Relaxed structures from a DFT study of MoF6 adsorbed on hydroxylated monoclinic HfO2(-111), with 2.3 terminal OH, 2.3 bridging OH and 2.3 H2O per nm²

They can include metastable forms and reference structures, such as a clean host or a free molecule. Learned potentials proposed many of the starting structures, and made any amorphous part.

A slab (F6H24Hf36MoO84), relaxed in r2SCAN+rVV10 with the first 54 atoms held:
151
Lattice="11.8704 0 0 -4.9449 11.0328 0 0 0 32" pbc="T T F"
H 5.781 0.335 5.001
H 0.175 4.016 5.002
H 6.436 7.677 5
H 2.74 1.61 5.149
H 3.403 8.965 5.148
O 3.085 2.509 5.249
H 2.27 3.106 5.204
H 9.008 5.277 5.155
O -2.521 6.178 5.25
H 8.532 6.772 5.204
O 3.746 9.864 5.249
H 2.93 10.46 5.204
O 6.57 0.337 5.549
O 7.226 7.679 5.548
O 0.965 4.016 5.55
H 7.351 2.435 5.778
H 1.745 6.111 5.779
H -3.86 9.795 5.774
O 7.866 3.129 6.224
O 2.26 6.805 6.224
O -3.345 10.486 6.223
O 10.631 0.476 6.784
O 5.026 4.154 6.785
O -0.58 7.831 6.784
O 4.208 0.469 6.934
O -1.397 4.146 6.936
O 4.867 7.824 6.936
Hf 9.511 2.274 7.338
Hf 3.906 5.952 7.338
Hf -1.699 9.63 7.337
Hf 3.778 2.548 7.42
Hf -1.828 6.225 7.42
Hf 4.438 9.903 7.42
O 8.237 0.675 7.487
O 2.632 4.353 7.487
O -2.974 8.031 7.483
Hf 6.253 0.118 7.598
O 1.75 1.951 7.561
Hf 0.649 3.796 7.598
O 8.016 5.628 7.565
Hf 6.913 7.473 7.598
O 2.41 9.307 7.561
Hf 0.501 0.396 7.899
Hf 6.766 4.074 7.9
Hf 1.161 7.751 7.899
O 5.815 2.093 8.199
O 0.21 5.771 8.199
O 6.476 9.449 8.198
O -0.583 2.231 8.48
O 5.682 5.909 8.48
O 0.077 9.586 8.479
O 8.479 3.11 8.806
O 2.873 6.789 8.806
O -2.731 10.466 8.805
O 4.407 10.213 9.445
O 3.737 2.845 9.452
O -1.861 6.538 9.459
O 6.619 0.159 9.835
O 1.021 3.862 9.838
O 7.273 7.511 9.845
O 0.207 0.302 10.023
O 6.467 3.978 10.019
O 0.86 7.635 10.031
Hf 5.471 1.986 10.341
Hf -0.148 5.673 10.352
Hf 6.124 9.354 10.352
O -1.415 4.091 10.54
O 4.204 0.411 10.583
Hf -0.268 2.307 10.607
Hf 5.994 5.977 10.648
O 4.865 7.765 10.612
Hf 0.387 9.649 10.644
Hf 8.501 3.497 10.807
O 4.032 5.363 10.804
Hf 2.912 7.155 10.816
O -1.56 9.024 10.833
Hf -2.694 10.844 10.811
O 9.662 1.691 10.854
Hf 8.392 0.112 11.016
Hf 2.795 3.783 11.029
Hf -2.828 7.449 11.037
O 1.774 1.823 11.387
O 8.017 5.49 11.396
O 2.447 9.148 11.36
O 7.226 1.953 11.563
O 1.613 5.622 11.625
O -3.974 9.293 11.554
O 4.536 2.934 11.905
O 5.145 10.235 11.915
O -1.126 6.51 11.957
O -0.194 2.838 12.598
O 0.419 10.018 12.644
O 5.983 6.293 12.692
O 8.806 3.554 12.934
O -2.332 10.891 12.932
O 3.289 7.174 13.01
O 8.04 0.029 13.126
O 2.527 3.756 13.171
O -3.178 7.377 13.178
Hf 1.459 1.714 13.485
Hf 7.733 5.372 13.529
Hf 2.152 9.056 13.459
O 0.189 0.195 13.559
O 0.856 7.487 13.679
Hf 7.574 1.946 13.822
Hf 1.935 5.675 13.79
Hf -3.57 9.382 13.763
O 5.588 1.382 13.851
Hf 4.505 3.123 13.928
Hf 5.129 10.664 13.928
O 6.504 3.776 14.007
Hf -1.151 6.921 13.961
O 6.333 8.862 14.01
Hf -1.292 3.519 14.09
O 0.066 5.126 14.18
Hf 5.075 7.345 14.21
Hf -0.616 10.826 14.221
O 9.617 1.682 14.444
O 3.188 1.63 14.538
O -1.552 8.925 14.451
O -2.368 5.298 14.61
O 3.899 9.096 14.551
O 4.117 5.288 14.744
O 6.807 6.392 15.113
O 1.15 9.847 15.133
O 0.28 2.496 15.171
H 1.699 10.535 15.566
H 0.851 3.045 15.729
F 2.131 4.29 15.735
O -3.612 10.049 15.717
O 7.257 1.27 15.78
O 2.223 6.543 15.875
H 6.752 6.062 16.015
O 5.886 10.892 16.036
H 11.017 0.811 16.078
F 4.459 3.341 16.079
H 2.506 7.447 16.087
H 6.817 10.481 16.079
O -0.501 7.156 16.168
F 4.58 7.152 16.23
H -0.305 8.105 16.21
H 0.354 6.716 16.326
O 4.615 0.501 16.41
H 5.543 0.845 16.433
H 8.023 1.264 16.361
H -3.028 9.653 16.367
H 4.068 1.295 16.515
Mo 3.673 5.24 16.606
F 5.394 5.167 17.273
F 3.081 4.034 17.877
F 3.291 6.363 18.039

A slab (H24Hf36O84), relaxed in r2SCAN+rVV10 with the first 54 atoms held:
144
Lattice="11.8704 0 0 -4.9449 11.0328 0 0 0 28" pbc="T T F"
H 5.781 0.335 5.001
H 0.175 4.016 5.002
H 6.436 7.677 5
H 2.74 1.61 5.149
H 3.403 8.965 5.148
O 3.085 2.509 5.249
H 2.27 3.106 5.204
H 9.008 5.277 5.155
O -2.521 6.178 5.25
H 8.532 6.772 5.204
O 3.746 9.864 5.249
H 2.93 10.46 5.204
O 6.57 0.337 5.549
O 0.965 4.016 5.55
O 7.226 7.679 5.548
H 7.351 2.435 5.778
H 1.745 6.111 5.779
H -3.86 9.795 5.774
O 7.866 3.129 6.224
O 2.26 6.805 6.224
O -3.345 10.486 6.223
O 10.631 0.476 6.784
O 5.026 4.154 6.785
O -0.58 7.831 6.784
O 4.208 0.469 6.934
O -1.397 4.146 6.936
O 4.867 7.824 6.936
Hf 9.511 2.274 7.338
Hf 3.906 5.952 7.338
Hf -1.699 9.63 7.337
Hf 3.778 2.548 7.42
Hf -1.828 6.225 7.42
Hf 4.438 9.903 7.42
O 8.237 0.675 7.487
O 2.632 4.353 7.487
O -2.974 8.031 7.483
Hf 6.253 0.118 7.598
O 1.75 1.951 7.561
Hf 0.649 3.796 7.598
O 8.016 5.628 7.565
Hf 6.913 7.473 7.598
O 2.41 9.307 7.561
Hf 0.501 0.396 7.899
Hf 6.766 4.074 7.9
Hf 1.161 7.751 7.899
O 5.815 2.093 8.199
O 0.21 5.771 8.199
O 6.476 9.449 8.198
O -0.583 2.231 8.48
O 5.682 5.909 8.48
O 0.077 9.586 8.479
O 8.479 3.11 8.806
O 2.873 6.789 8.806
O -2.731 10.466 8.805
O 3.738 2.835 9.449
O -1.874 6.534 9.461
O 4.408 10.209 9.46
O 6.623 0.162 9.839
O 1.001 3.838 9.825
O 7.285 7.519 9.847
O 0.205 0.289 10.025
O 6.473 3.968 10.018
O 0.857 7.652 10.021
Hf 5.479 1.98 10.334
Hf -0.155 5.678 10.355
Hf 6.127 9.35 10.362
O 4.211 0.419 10.612
Hf -0.269 2.286 10.617
O -1.409 4.088 10.603
Hf 6.001 5.973 10.614
O 4.871 7.763 10.59
Hf 0.391 9.65 10.651
O 9.647 1.675 10.836
Hf 8.505 3.478 10.816
O 4.043 5.362 10.797
Hf 2.904 7.164 10.802
O -1.565 9.041 10.832
Hf -2.693 10.845 10.819
Hf 8.393 0.092 11.046
Hf 2.764 3.798 10.993
Hf -2.821 7.457 11.058
O 1.774 1.81 11.385
O 8.032 5.475 11.407
O 2.438 9.156 11.374
O 1.622 5.624 11.543
O 7.22 1.936 11.586
O -3.963 9.303 11.587
O 4.537 2.975 11.89
O -1.107 6.588 11.941
O 5.157 10.219 11.948
O -0.245 2.677 12.619
O 6.031 6.329 12.635
O 0.418 9.99 12.664
O 3.262 7.189 12.935
O 8.78 3.536 12.958
O -2.326 10.948 12.993
O 2.431 3.7 13.111
O -3.19 7.348 13.215
O 3.109 11.027 13.181
Hf 1.472 1.721 13.516
Hf 7.755 5.375 13.54
Hf 2.159 9.029 13.497
O 0.198 0.165 13.681
Hf 4.478 3.242 13.838
Hf 1.993 5.634 13.793
O 0.91 7.459 13.809
Hf -3.578 9.368 13.812
O 5.568 1.416 13.854
Hf 7.566 1.93 13.85
O 0.013 5.071 13.916
Hf -1.124 6.891 13.973
O 6.339 8.766 14.048
Hf 5.147 10.581 13.979
Hf -1.289 3.501 14.088
O 6.5 3.793 14.069
Hf 5.015 7.183 14.111
Hf -0.592 10.836 14.221
O -1.54 8.916 14.444
O 9.614 1.638 14.5
O 4.048 5.265 14.491
O 9.491 5.286 14.635
O 3.912 8.966 14.613
O 3.211 1.789 14.651
O 1.16 9.888 15.139
O 0.358 2.637 15.192
O 6.622 6.282 15.21
H 0.875 3.331 15.638
H 1.699 10.569 15.589
O 7.201 1.345 15.836
O 1.686 5.381 15.844
H 6.361 5.534 15.758
O -3.605 9.996 15.783
O -0.419 6.915 16.145
H 6.82 10.422 16.143
O 5.868 10.792 16.114
H 10.935 0.717 16.185
H 0.391 6.316 16.19
H -0.077 7.813 16.261
O 4.561 0.486 16.431
H 5.471 0.873 16.445
H 3.947 1.237 16.371
H 7.979 1.327 16.401
H 2.489 5.407 16.371
H -3.012 9.563 16.402
